Relaxed structures: P-43m Cu3TaSe4(110) on P63/mmc WSe2(0001)

2 cells of Cu3TaSe4(110) on 10 of WSe2(0001), with [001] along [1-100]; the film is strained by +3.8% and +1.7% in the plane and −1.8% along its normal. The learned potential PET-MAD placed the film on the substrate, for up to three pairs of terminations. DFT then relaxed up to 6 Å on each side of the interface, with the rest of the substrate held and the rest of the film rigid, and the same atoms of each slab alone.

The interface (30 Cu, 120 Se, 10 Ta and 40 W atoms), relaxed in r2SCAN+rVV10:
200
Lattice="0 5.7146 0 -16.4966 0 0 0 0 60.48" pbc="T T F"
Se -14.841 0.946 7.644
Se -11.541 0.946 7.644
Se -8.242 0.946 7.644
Se -4.942 0.946 7.644
Se -1.643 0.946 7.644
Se -16.49 3.803 7.644
Se -13.191 3.803 7.644
Se -9.892 3.803 7.644
Se -6.592 3.803 7.644
Se -3.293 3.803 7.644
W -16.493 1.898 9.308
W -13.194 1.898 9.308
W -9.894 1.898 9.308
W -6.595 1.898 9.308
W -3.296 1.898 9.308
W -14.843 4.755 9.308
W -11.544 4.755 9.308
W -8.245 4.755 9.308
W -4.945 4.755 9.308
W -1.646 4.755 9.308
Se -14.843 0.945 10.968
Se -11.544 0.945 10.968
Se -8.245 0.945 10.968
Se -4.945 0.945 10.968
Se -1.646 0.945 10.968
Se -16.493 3.803 10.968
Se -13.193 3.803 10.968
Se -9.894 3.803 10.968
Se -6.595 3.803 10.968
Se -3.296 3.803 10.968
Se -13.197 1.905 14.284
Se -9.898 1.905 14.284
Se -6.599 1.905 14.284
Se -3.299 1.905 14.284
Se 0 1.905 14.284
Se -14.847 4.762 14.284
Se -11.548 4.762 14.284
Se -8.248 4.762 14.284
Se -4.949 4.762 14.284
Se -1.65 4.762 14.284
W -14.847 0.952 15.95
W -11.548 0.952 15.95
W -8.248 0.952 15.95
W -4.949 0.952 15.95
W -1.65 0.952 15.95
W -13.197 3.81 15.95
W -9.898 3.81 15.95
W -6.599 3.81 15.95
W -3.299 3.81 15.95
W 0 3.81 15.95
Se -13.197 1.905 17.617
Se -9.898 1.905 17.617
Se -6.599 1.905 17.617
Se -3.299 1.905 17.617
Se 0 1.905 17.617
Se -14.847 4.762 17.617
Se -11.548 4.762 17.617
Se -8.248 4.762 17.617
Se -4.949 4.762 17.617
Se -1.65 4.762 17.617
Se -14.847 0.952 20.826
Se -11.548 0.952 20.826
Se -8.248 0.952 20.826
Se -4.949 0.952 20.826
Se -1.65 0.952 20.826
Se -13.197 3.81 20.826
Se -9.898 3.81 20.826
Se -6.599 3.81 20.826
Se -3.299 3.81 20.826
Se 0 3.81 20.826
W -13.197 1.905 22.492
W -9.898 1.905 22.492
W -6.599 1.905 22.492
W -3.299 1.905 22.492
W 0 1.905 22.492
W -14.847 4.762 22.492
W -11.548 4.762 22.492
W -8.248 4.762 22.492
W -4.949 4.762 22.492
W -1.65 4.762 22.492
Se -14.847 0.952 24.158
Se -11.548 0.952 24.158
Se -8.248 0.952 24.158
Se -4.949 0.952 24.158
Se -1.65 0.952 24.158
Se -13.197 3.81 24.158
Se -9.898 3.81 24.158
Se -6.599 3.81 24.158
Se -3.299 3.81 24.158
Se 0 3.81 24.158
Se -13.236 1.89 27.405
Se -9.938 1.892 27.393
Se -6.604 1.89 27.436
Se -0.059 1.885 27.45
Se -11.588 4.746 27.401
Se -8.272 4.743 27.407
Se -3.34 1.895 27.488
Se -14.9 4.733 27.454
Se -4.972 4.737 27.495
Se -1.711 4.727 27.485
W -14.868 0.949 29.086
W -11.585 0.935 29.07
W -8.292 0.949 29.057
W -4.985 0.931 29.144
W -1.694 0.922 29.135
W -13.21 3.781 29.084
W -9.941 3.795 29.064
W -6.653 3.788 29.115
W -0.049 3.779 29.137
W -3.345 3.78 29.18
Se -9.941 1.892 30.737
Se -11.57 4.749 30.747
Se -8.323 4.781 30.718
Se -13.214 1.885 30.758
Se -6.66 1.871 30.756
Se -3.335 1.866 30.832
Se -0.015 1.852 30.76
Se -1.681 4.744 30.817
Se -14.843 4.758 30.75
Se -5.05 4.739 30.857
Cu -14.904 4.853 33.114
Cu -6.034 4.741 33.199
Se -7.859 3.224 33.441
Se -0.148 3.314 33.559
Se -14.236 0.437 35.031
Se -5.802 0.424 35.149
Se -9.791 0.485 35.268
Ta -7.86 4.765 35.298
Se -1.708 0.553 35.448
Cu -7.8 1.879 35.433
Ta -16.293 4.817 35.398
Cu -16.203 1.924 35.476
Se -12.011 3.427 37.186
Se -3.769 3.391 37.205
Cu -14.059 4.807 37.161
Cu -9.931 4.793 37.234
Cu -5.801 4.777 37.21
Se -7.85 3.412 37.336
Cu -1.723 4.738 37.322
Se -16.105 3.423 37.398
Se -14.034 0.537 39.182
Se -10.039 0.531 39.182
Se -5.786 0.537 39.182
Se -1.791 0.531 39.182
Cu -12.039 1.975 39.184
Cu -3.791 1.975 39.184
Ta -12.035 4.838 39.179
Ta -3.787 4.838 39.179
Se -16.153 3.416 41.095
Se -7.904 3.416 41.095
Cu -14.089 4.786 41.132
Cu -9.97 4.784 41.132
Cu -5.841 4.786 41.132
Cu -1.721 4.784 41.132
Se -12.031 3.416 41.169
Se -3.783 3.416 41.169
Se -14.164 0.531 43.083
Se -9.91 0.537 43.083
Se -5.915 0.531 43.083
Se -1.662 0.537 43.083
Cu -16.163 1.975 43.085
Cu -7.915 1.975 43.085
Ta -16.159 4.838 43.081
Ta -7.911 4.838 43.081
Se -12.028 3.416 44.996
Se -3.78 3.416 44.996
Cu -14.094 4.784 45.033
Cu -9.965 4.786 45.033
Cu -5.846 4.784 45.033
Cu -1.717 4.786 45.033
Se -16.155 3.416 45.07
Se -7.907 3.416 45.07
Se -14.034 0.537 46.984
Se -10.039 0.531 46.984
Se -5.786 0.537 46.984
Se -1.791 0.531 46.984
Cu -12.039 1.975 46.987
Cu -3.791 1.975 46.987
Ta -12.035 4.838 46.982
Ta -3.787 4.838 46.982
Se -16.194 3.433 48.893
Se -7.945 3.433 48.893
Cu -14.116 4.736 48.894
Cu -5.868 4.736 48.894
Se -12.036 3.415 48.97
Se -3.788 3.415 48.97
Cu -10.002 4.83 48.953
Cu -1.753 4.83 48.953
Se -14.113 0.533 50.805
Se -5.865 0.533 50.805
Cu -16.132 1.962 50.838
Cu -7.884 1.962 50.838
Se -9.86 0.534 50.922
Se -1.612 0.534 50.922
Ta -16.173 4.825 50.904
Ta -7.924 4.825 50.904
Cu -14.085 4.576 52.417
Cu -5.837 4.576 52.417
Se -15.973 3.327 52.853
Se -7.725 3.327 52.853

The strained slab of P-43m Cu3TaSe4(110) alone (30 Cu, 40 Se and 10 Ta atoms), relaxed in r2SCAN+rVV10:
80
Lattice="0 5.7146 0 -16.4966 0 0 0 0 33.6" pbc="T T F"
Se -16.017 3.36 7.03
Se -7.768 3.36 7.03
Cu -14.138 4.649 7.414
Cu -5.89 4.649 7.414
Se -9.862 0.535 8.942
Se -1.613 0.535 8.942
Cu -16.137 1.974 9.036
Cu -7.888 1.974 9.036
Ta -16.168 4.833 9
Ta -7.92 4.833 9
Se -14.113 0.556 9.071
Se -5.864 0.556 9.071
Se -12.04 3.434 10.914
Se -3.791 3.434 10.914
Cu -9.987 4.848 10.921
Cu -1.739 4.848 10.921
Se -16.195 3.432 11.006
Se -7.947 3.432 11.006
Cu -14.13 4.767 10.978
Cu -5.882 4.767 10.978
Se -10.044 0.549 12.9
Se -1.796 0.549 12.9
Se -14.038 0.555 12.899
Se -5.79 0.555 12.899
Cu -12.043 1.992 12.902
Cu -3.795 1.992 12.902
Ta -12.04 4.856 12.897
Ta -3.791 4.856 12.897
Se -16.157 3.433 14.813
Se -7.909 3.433 14.813
Cu -14.093 4.804 14.849
Cu -9.974 4.802 14.85
Cu -5.845 4.804 14.849
Cu -1.726 4.802 14.85
Se -12.036 3.434 14.886
Se -3.787 3.434 14.886
Se -14.168 0.549 16.801
Se -5.92 0.549 16.801
Se -9.914 0.555 16.801
Se -1.666 0.555 16.801
Cu -16.168 1.992 16.803
Cu -7.919 1.992 16.803
Ta -16.164 4.856 16.798
Ta -7.916 4.856 16.798
Se -12.033 3.433 18.714
Se -3.785 3.433 18.714
Se -16.16 3.434 18.788
Se -7.911 3.434 18.788
Cu -14.098 4.802 18.751
Cu -9.969 4.804 18.75
Cu -5.85 4.802 18.751
Cu -1.721 4.804 18.75
Se -10.044 0.549 20.702
Se -1.796 0.549 20.702
Se -14.038 0.555 20.702
Se -5.79 0.555 20.702
Cu -12.043 1.992 20.704
Cu -3.795 1.992 20.704
Ta -12.04 4.856 20.7
Ta -3.791 4.856 20.7
Se -16.198 3.451 22.61
Se -7.95 3.451 22.61
Cu -14.121 4.754 22.611
Cu -5.872 4.754 22.611
Se -12.04 3.433 22.688
Se -3.792 3.433 22.688
Cu -10.006 4.848 22.67
Cu -1.758 4.848 22.67
Se -14.118 0.551 24.523
Se -5.87 0.551 24.523
Se -9.865 0.552 24.64
Se -1.616 0.552 24.64
Cu -16.137 1.98 24.555
Cu -7.888 1.98 24.555
Ta -16.177 4.843 24.621
Ta -7.929 4.843 24.621
Cu -14.089 4.594 26.135
Cu -5.841 4.594 26.135
Se -15.977 3.345 26.571
Se -7.729 3.345 26.571
